Relaxed structures from a DFT study of these cases:
- the reaction Ba* + F* + CH4(g) → Ba(CH3)* + HF(g) at a top Ba atom (originally bonded to 7 F) on BaF2(111)
- the reaction Ba(CH3)* + F* → Ba vacancy + BaF(CH3)(g) at a top Ba atom (originally bonded to 7 F) on BaF2(111)
- the reaction Ba* + 2 F* → Ba vacancy + BaF2(g) at a top Ba atom (originally bonded to 7 F) on BaF2(111)
- the reaction Ba* + 2 F* + CH4(g) → Ba vacancy + BaF(CH3)(g) + HF(g) at a top Ba atom (originally bonded to 7 F) on BaF2(111)
- the etch reaction BaF2(s) + CH4(g) → BaF(CH3)(g) + HF(g) of bulk BaF2 (Fm-3m)
- the reaction Ba* + F* + Al(CH3)3(g) → Ba(CH3)* + AlF(CH3)2(g) at a top Ba atom (originally bonded to 7 F) on BaF2(111)
- the reaction Ba* + 2 F* + Al(CH3)3(g) → Ba vacancy + BaF(CH3)(g) + AlF(CH3)2(g) at a top Ba atom (originally bonded to 7 F) on BaF2(111)
- a top Ba atom (originally bonded to 7 F) carrying 1 CH3 (the surface has 1 F fewer) on BaF2(111)

They can include metastable forms and reference structures, such as a clean host or a free molecule. Learned potentials proposed many of the starting structures, and made any amorphous part.

A slab (27 Ba, 1 C, 53 F and 3 H atoms), relaxed in r2SCAN+rVV10 with the first 18 atoms held:
84
Lattice="13.0726 0 0 6.5363 11.3212 0 0 0 27.5" pbc="T T F"
F 0 -0.001 6
F 4.357 -0.001 6
F 8.715 -0.001 6
F 2.179 3.773 6
F 6.536 3.773 6.001
F 10.894 3.773 6.001
F 4.357 7.547 6.001
F 8.715 7.547 6.001
F 13.072 7.547 6
Ba 4.357 2.515 6.801
Ba 8.715 2.515 6.802
Ba 13.072 2.515 6.801
Ba 6.536 6.289 6.801
Ba 10.893 6.289 6.801
Ba 15.251 6.289 6.801
Ba 8.715 10.063 6.801
Ba 13.072 10.063 6.801
Ba 17.43 10.063 6.801
F 2.178 1.257 7.708
F 6.536 1.257 7.705
F 10.894 1.257 7.708
F 4.357 5.032 7.709
F 8.714 5.031 7.71
F 13.072 5.031 7.708
F 6.536 8.804 7.709
F 10.893 8.805 7.705
F 15.251 8.805 7.705
F 4.356 2.516 9.437
F 8.715 2.515 9.438
F 13.072 2.515 9.439
F 6.536 6.289 9.439
F 10.893 6.288 9.437
F 15.25 6.288 9.438
F 8.713 10.063 9.438
F 13.073 10.062 9.434
F 17.431 10.063 9.438
Ba 2.179 1.258 10.349
Ba 6.537 1.256 10.344
Ba 13.071 5.03 10.349
Ba 10.894 8.805 10.345
Ba 15.249 8.805 10.343
Ba 10.895 1.257 10.35
Ba 4.358 5.032 10.35
Ba 8.713 5.031 10.35
Ba 6.536 8.803 10.351
F 4.356 0 11.257
F 8.714 0 11.257
F 2.184 3.776 11.263
F 6.536 3.769 11.258
F 10.888 3.776 11.266
F 8.718 7.548 11.258
F 13.072 7.546 11.256
F 17.427 7.547 11.258
F 6.536 11.314 11.265
F 6.536 1.249 12.986
F 2.176 1.259 12.989
F 10.896 1.258 12.99
F 4.383 5.044 12.997
F 8.689 5.047 12.999
F 13.073 5.029 12.989
F 6.537 8.774 12.998
F 10.9 8.807 12.985
F 15.244 8.808 12.985
Ba 4.357 0 13.893
Ba 2.18 3.774 13.897
Ba 6.535 3.751 13.895
Ba 10.891 3.774 13.896
Ba 13.072 7.548 13.893
Ba 8.735 7.557 13.896
Ba 17.409 7.559 13.895
Ba 6.536 11.317 13.898
Ba 15.25 11.32 13.893
F 4.356 2.511 14.683
F 8.716 2.511 14.681
F 13.072 2.515 14.686
F 10.897 6.29 14.684
F 15.248 6.29 14.682
F 8.718 10.066 14.682
F 13.072 10.062 14.692
F 17.426 10.065 14.681
C 6.534 6.287 15.505
H 5.665 5.789 15.982
H 7.397 5.787 15.991
H 6.533 7.288 15.982

A molecule (1 Ba, 1 C, 1 F and 3 H atoms), relaxed in r2SCAN+rVV10:
6
pbc="F F F"
Ba 0.379 -1.731 -0.628
F -1.654 -2.552 -0.701
C 0.335 0.767 0.224
H 0.113 0.835 1.3
H 1.274 1.322 0.078
H -0.447 1.359 -0.273
